Relaxed surfaces of AgZn2InS4 (I-4)

Miller indices refer to the conventional cell with roughly a = 5.6 Å, c = 11.1 Å. A slab's termination, or an adsorbate's site, needn't be the most stable one. Unless it was free, the lattice is the bulk crystal's, which may come from another functional.

A (103) slab (8 Ag, 8 In, 32 S and 16 Zn atoms), relaxed in r2SCAN with the first 22 atoms held:
64
Lattice="10.4674 0 0 3.0044 10.8058 0 0 0 26.7736" pbc="T T F"
S 1.567 0.991 11.361
S 3.069 6.394 11.361
Zn 4.459 4.581 11.84
Zn 5.961 9.984 11.84
S 6.648 5.277 12.255
S 8.15 10.68 12.255
Zn 8.19 3.543 12.613
Zn 9.692 8.946 12.613
S 10.314 4.436 13.067
S 11.817 9.839 13.067
Ag 1.454 2.506 13.387
Ag 2.957 7.909 13.387
S 3.764 3.469 13.771
S 5.267 8.872 13.771
In 5.186 1.468 14.16
In 6.688 6.871 14.16
S 7.528 2.244 14.454
S 9.03 7.647 14.454
Zn 8.917 0.431 14.933
Zn 10.42 5.834 14.933
S 0.639 1.127 15.348
S 2.141 6.53 15.348
S 2.46 1.198 7.461
S 3.835 6.498 7.467
S 9.119 10.446 7.918
Ag 3.511 10.772 7.915
S 7.608 4.989 7.963
In 5.232 4.851 8.415
In 6.784 10.247 8.485
S 11.141 4.145 9.053
Zn 8.929 3.659 9.179
Zn 10.282 9.027 9.16
S 12.552 9.406 9.208
Zn 3.65 7.595 9.421
Zn 2.143 2.398 9.487
S 4.372 3.134 9.979
S 5.863 8.546 9.973
Ag 5.89 1.034 10.08
Ag 7.393 6.422 10.066
S 8.17 2.149 10.685
S 9.666 7.536 10.71
In 9.707 0.238 11.138
In 11.227 5.577 11.067
Zn 5.169 10.222 15.71
Zn 3.617 4.787 15.768
S 4.351 0.201 16.121
S 5.844 5.589 16.102
Ag 7.326 3.536 16.792
S 9.643 4.687 16.798
Ag 8.849 8.95 16.806
S 11.199 10.061 16.811
In 11.204 2.79 17.305
In 12.621 8.017 17.386
S 4.584 8.785 17.488
Zn 4.643 1.935 17.606
S 3.056 3.569 17.644
Zn 6.292 7.197 17.647
Zn 8.233 1.029 18.305
Zn 9.838 6.423 18.386
S 6.471 2.308 18.782
S 8.05 7.711 18.822
Ag 3.897 10.61 18.824
S 10.167 1.77 19.305
S 11.806 6.901 19.307

A (101) slab (3 Ag, 3 In, 12 S and 6 Zn atoms), relaxed in r2SCAN with the first 10 atoms held:
24
Lattice="5.6078 0 0 -2.8039 6.2297 0 0 0 28.7799" pbc="T T F"
S 1.257 5.605 11.564
Ag 2.804 3.706 12.208
S 1.375 1.754 12.956
Zn 0 6.189 13.46
S -1.257 4.318 14.117
Zn 0 2.444 14.712
S 4.233 0.622 15.201
In 2.804 4.927 15.963
S 1.257 3.081 16.572
Ag 2.804 1.182 17.215
S 1.144 4.208 7.691
Ag 2.767 5.862 7.955
Zn 2.479 2.863 8.869
S 1.636 0.739 9.165
Zn 0.12 5.016 9.612
S -1.315 3.211 10.174
In -0.03 1.229 11.029
S -1.463 5.478 17.925
Zn -0.028 3.746 18.515
S 4.445 1.767 19.067
Zn 2.829 6.052 19.879
S 1.339 4.322 20.28
In 2.421 2.152 20.423
S 1.446 0.342 21.548
